Relaxed structures from a DFT study of Ni(PF3)2 adsorbed on Ni/Si-terminated NiSi(010) (axes b < a < c)

They can include metastable forms and reference structures, such as a clean host or a free molecule. Learned potentials proposed many of the starting structures, and made any amorphous part.

A slab (F6Ni41P2Si40), relaxed in rev-vdW-DF2 with the first 32 atoms held:
89
Lattice="11.2008 0 0 -5.6004 10.3126 0 0 0 25" pbc="T T F"
Ni 1.742 0.04 6
Ni 7.342 0.04 6
Si -0.473 0.931 6
Si 5.128 0.931 6
Ni 1.058 2.618 6
Ni 6.659 2.618 6
Si 3.273 3.509 6
Si 8.873 3.509 6
Ni 1.742 5.196 6
Ni 7.343 5.196 6
Si -0.473 6.087 6
Si 5.128 6.087 6
Ni 1.058 7.774 6
Ni 6.659 7.774 6
Si -2.328 8.666 6
Si 3.273 8.666 6
Si 2.328 1.647 7.682
Si 7.928 1.647 7.682
Ni -1.058 2.538 7.682
Ni 4.542 2.538 7.682
Si 0.473 4.225 7.682
Si 6.073 4.225 7.682
Ni -1.742 5.117 7.682
Ni 3.858 5.117 7.682
Si -3.273 6.803 7.682
Si 2.328 6.803 7.682
Ni -1.058 7.695 7.682
Ni 4.542 7.695 7.682
Si 0.473 9.382 7.682
Si 6.073 9.382 7.682
Ni -1.742 10.273 7.682
Ni 3.858 10.273 7.682
Si 5.161 0.933 9.334
Si 3.24 3.523 9.326
Ni 7.368 5.193 9.343
Si 5.157 6.094 9.325
Ni 1.051 7.783 9.348
Ni 6.659 7.792 9.348
Si -2.348 8.677 9.336
Si 3.259 8.685 9.342
Ni 1.735 0.058 9.356
Ni 7.354 0.058 9.363
Si -0.49 0.965 9.38
Ni 1.042 2.633 9.366
Ni 6.688 2.629 9.371
Si 8.909 3.491 9.401
Ni 1.729 5.205 9.36
Si -0.47 6.08 9.353
Ni 4.537 2.557 10.938
Si 2.345 1.655 11.033
Si 6.058 4.26 11.004
Ni -1.735 5.108 11.041
Ni 3.877 5.136 10.985
Si -3.264 6.785 11.025
Si 2.338 6.806 11.021
Ni -1.072 7.697 10.989
Ni 4.526 7.699 10.98
Si 0.454 9.374 11.024
Si 6.058 9.379 11.027
Ni -1.72 10.282 10.991
Si 7.943 1.66 11.089
Si 0.475 4.189 11.079
Ni 3.878 10.279 11.059
Ni -1.081 2.528 11.185
Ni 1.791 0.037 12.536
Ni 6.608 2.713 12.538
Ni 7.303 0.057 12.562
Si 5.186 0.951 12.612
Si 3.254 3.491 12.608
Ni 1.773 5.241 12.564
Ni 7.287 5.259 12.587
Si -0.4 6.081 12.633
Ni 1.057 7.804 12.563
Ni 6.657 7.799 12.556
Si -2.389 8.606 12.648
Si 3.195 8.624 12.648
Si -0.33 0.799 12.743
Ni 1.137 2.637 12.656
Si 5.145 6.097 12.679
Si 8.767 3.566 12.825
Ni -0.867 2.492 14.09
F 7.901 0.62 15.099
F 1.312 4.771 15.313
P 0.585 3.358 15.377
P 9.055 1.644 15.475
F 1.831 2.489 15.822
F 8.186 2.595 16.382
F 9.71 0.781 16.623
F -0.013 3.573 16.838

A slab (F6Ni41P2Si40), relaxed in rev-vdW-DF2 with the first 32 atoms held:
89
Lattice="11.2008 0 0 -5.6004 10.3126 0 0 0 25" pbc="T T F"
Ni 1.742 0.04 6
Ni 7.342 0.04 6
Si -0.473 0.931 6
Si 5.128 0.931 6
Ni 1.058 2.618 6
Ni 6.659 2.618 6
Si 3.273 3.509 6
Si 8.873 3.509 6
Ni 1.742 5.196 6
Ni 7.343 5.196 6
Si -0.473 6.087 6
Si 5.128 6.087 6
Ni 1.058 7.774 6
Ni 6.659 7.774 6
Si -2.328 8.666 6
Si 3.273 8.666 6
Si 2.328 1.647 7.682
Si 7.928 1.647 7.682
Ni -1.058 2.538 7.682
Ni 4.542 2.538 7.682
Si 0.473 4.225 7.682
Si 6.073 4.225 7.682
Ni -1.742 5.117 7.682
Ni 3.858 5.117 7.682
Si -3.273 6.803 7.682
Si 2.328 6.803 7.682
Ni -1.058 7.695 7.682
Ni 4.542 7.695 7.682
Si 0.473 9.382 7.682
Si 6.073 9.382 7.682
Ni -1.742 10.273 7.682
Ni 3.858 10.273 7.682
Si 5.162 0.933 9.333
Si 3.239 3.524 9.324
Ni 7.367 5.194 9.344
Si 5.155 6.095 9.327
Ni 1.052 7.783 9.348
Si -2.349 8.674 9.335
Si 3.262 8.689 9.346
Ni 1.734 0.057 9.354
Ni 7.355 0.058 9.365
Si -0.491 0.963 9.38
Ni 1.041 2.632 9.363
Ni 6.688 2.629 9.371
Si 8.908 3.493 9.399
Ni 1.729 5.206 9.359
Si -0.47 6.08 9.354
Ni 6.659 7.792 9.35
Ni 4.535 2.555 10.934
Si 2.344 1.65 11.027
Si 6.055 4.259 11.004
Ni -1.734 5.108 11.046
Ni 3.875 5.135 10.987
Si -3.265 6.784 11.027
Si 2.338 6.806 11.021
Ni -1.072 7.695 10.993
Ni 4.528 7.702 10.981
Si 0.452 9.373 11.023
Si 6.063 9.384 11.034
Ni -1.724 10.278 10.985
Si 7.942 1.659 11.091
Si 0.479 4.189 11.078
Ni 3.884 10.285 11.074
Ni -1.082 2.534 11.18
Ni 1.795 0.041 12.549
Ni 6.597 2.708 12.537
Ni 7.298 0.056 12.561
Si 5.177 0.944 12.608
Ni 1.14 2.631 12.643
Si 3.252 3.482 12.608
Ni 1.773 5.241 12.567
Ni 7.282 5.258 12.588
Si -0.394 6.08 12.633
Ni 1.06 7.805 12.564
Ni 6.657 7.799 12.557
Si -2.39 8.607 12.65
Si 3.196 8.626 12.647
Si -0.321 0.824 12.749
Si 5.142 6.098 12.679
Si 8.748 3.553 12.814
Ni -0.871 2.523 14.101
F 7.887 0.621 15.075
F 1.569 4.577 15.318
P 0.222 3.743 15.45
P 9.109 1.558 15.465
F -0.628 4.894 16.131
F 9.804 0.565 16.473
F 8.34 2.442 16.523
F 0.637 2.967 16.768

A slab (F6Ni41P2Si40), relaxed in rev-vdW-DF2 with the first 32 atoms held:
89
Lattice="11.2008 0 0 -5.6004 10.3126 0 0 0 25" pbc="T T F"
Ni 1.742 0.04 6
Ni 7.342 0.04 6
Si -0.473 0.931 6
Si 5.128 0.931 6
Ni 1.058 2.618 6
Ni 6.659 2.618 6
Si 3.273 3.509 6
Si 8.873 3.509 6
Ni 1.742 5.196 6
Ni 7.343 5.196 6
Si -0.473 6.087 6
Si 5.128 6.087 6
Ni 1.058 7.774 6
Ni 6.659 7.774 6
Si -2.328 8.666 6
Si 3.273 8.666 6
Si 2.328 1.647 7.682
Si 7.928 1.647 7.682
Ni -1.058 2.538 7.682
Ni 4.542 2.538 7.682
Si 0.473 4.225 7.682
Si 6.073 4.225 7.682
Ni -1.742 5.117 7.682
Ni 3.858 5.117 7.682
Si -3.273 6.803 7.682
Si 2.328 6.803 7.682
Ni -1.058 7.695 7.682
Ni 4.542 7.695 7.682
Si 0.473 9.382 7.682
Si 6.073 9.382 7.682
Ni -1.742 10.273 7.682
Ni 3.858 10.273 7.682
Si -0.438 0.945 9.325
Ni 6.638 2.62 9.344
Si 8.848 3.516 9.325
Ni 1.755 5.2 9.345
Si -0.454 6.106 9.34
Si 5.151 6.1 9.335
Si 3.245 8.668 9.336
Ni 7.318 0.047 9.372
Ni 1.76 0.051 9.366
Si 5.098 0.915 9.397
Ni 1.075 2.63 9.358
Si 3.274 3.501 9.353
Ni 7.343 5.21 9.35
Ni 1.05 7.795 9.361
Ni 6.669 7.797 9.357
Si -2.31 8.698 9.377
Ni 3.864 10.293 10.942
Si 7.941 1.679 11.008
Ni 4.535 2.526 11.043
Ni -1.075 2.555 10.982
Si 0.463 4.229 11.017
Si 6.062 4.202 11.025
Ni -1.723 5.123 10.98
Ni 3.872 5.12 10.988
Si -3.256 6.802 11.026
Si 2.347 6.796 11.024
Ni 4.523 7.701 10.995
Si 6.054 9.391 11.033
Si 2.325 1.616 11.078
Ni -1.076 7.699 11.053
Si 0.456 9.393 11.084
Ni -1.72 10.268 11.176
Ni 7.389 0.126 12.537
Ni 6.614 7.776 12.535
Si -0.454 0.919 12.605
Ni 1.027 2.667 12.563
Ni 6.711 2.679 12.592
Si 3.199 3.499 12.641
Ni 1.743 5.224 12.561
Ni 7.344 5.218 12.55
Si 5.189 6.034 12.638
Si -0.396 6.05 12.645
Ni 1.094 7.792 12.556
Si 3.21 8.678 12.621
Ni 1.666 0.064 12.651
Si 8.852 3.514 12.673
Si -2.466 8.538 12.735
Si 5.23 0.982 12.817
Ni -1.938 10.228 14.091
F 0.495 8.36 15.11
F 1.466 2.178 15.313
P 2.2 0.768 15.377
P -0.663 9.38 15.482
F -4.644 10.202 15.81
F 5.799 0.02 16.394
F -1.324 8.515 16.625
F 2.787 0.981 16.843

A slab (F6Ni41P2Si40), relaxed in rev-vdW-DF2 with the first 32 atoms held:
89
Lattice="11.2008 0 0 -5.6004 10.3126 0 0 0 25" pbc="T T F"
Ni 1.742 0.04 6
Ni 7.342 0.04 6
Si -0.473 0.931 6
Si 5.128 0.931 6
Ni 1.058 2.618 6
Ni 6.659 2.618 6
Si 3.273 3.509 6
Si 8.873 3.509 6
Ni 1.742 5.196 6
Ni 7.343 5.196 6
Si -0.473 6.087 6
Si 5.128 6.087 6
Ni 1.058 7.774 6
Ni 6.659 7.774 6
Si -2.328 8.666 6
Si 3.273 8.666 6
Si 2.328 1.647 7.682
Si 7.928 1.647 7.682
Ni -1.058 2.538 7.682
Ni 4.542 2.538 7.682
Si 0.473 4.225 7.682
Si 6.073 4.225 7.682
Ni -1.742 5.117 7.682
Ni 3.858 5.117 7.682
Si -3.273 6.803 7.682
Si 2.328 6.803 7.682
Ni -1.058 7.695 7.682
Ni 4.542 7.695 7.682
Si 0.473 9.382 7.682
Si 6.073 9.382 7.682
Ni -1.742 10.273 7.682
Ni 3.858 10.273 7.682
Ni 1.755 0.044 9.345
Si -0.454 0.95 9.34
Si 5.151 0.944 9.335
Si 3.245 3.512 9.336
Si 5.163 6.101 9.326
Ni 1.038 7.776 9.344
Si 3.247 8.673 9.325
Ni 7.343 0.054 9.35
Ni 1.05 2.639 9.361
Ni 6.669 2.641 9.357
Si 8.891 3.542 9.377
Ni 1.717 5.203 9.372
Ni 7.36 5.207 9.366
Si -0.503 6.072 9.397
Ni 6.675 7.787 9.358
Si -2.326 8.657 9.353
Ni 3.864 5.137 10.942
Si 2.347 1.64 11.024
Si 7.945 1.646 11.026
Ni 4.523 2.544 10.995
Si 6.053 4.234 11.033
Si 2.341 6.835 11.008
Ni -1.065 7.682 11.043
Ni 4.525 7.712 10.982
Si 0.462 9.359 11.025
Si 6.063 9.385 11.017
Ni -1.728 10.276 10.988
Ni 3.877 10.28 10.98
Ni -1.076 2.542 11.053
Si 0.456 4.237 11.084
Si -3.276 6.772 11.078
Ni -1.719 5.112 11.176
Ni 6.614 2.62 12.535
Ni 1.788 5.283 12.537
Ni 1.743 0.068 12.561
Ni 7.344 0.062 12.55
Si -0.396 0.894 12.645
Si 5.189 0.878 12.638
Ni 1.094 2.636 12.556
Si 3.21 3.521 12.621
Si 5.146 6.075 12.605
Ni 1.11 7.835 12.592
Ni 6.627 7.823 12.563
Si -2.401 8.655 12.641
Si 8.735 3.382 12.735
Ni 7.267 5.22 12.651
Si 3.252 8.671 12.673
Si -0.371 6.139 12.817
Ni -1.938 5.073 14.091
F 0.494 3.203 15.11
F 7.069 7.338 15.312
P 7.802 5.928 15.377
P -0.663 4.224 15.482
F 6.559 5.051 15.813
F 0.199 5.177 16.394
F -1.325 3.359 16.625
F -2.81 6.144 16.842
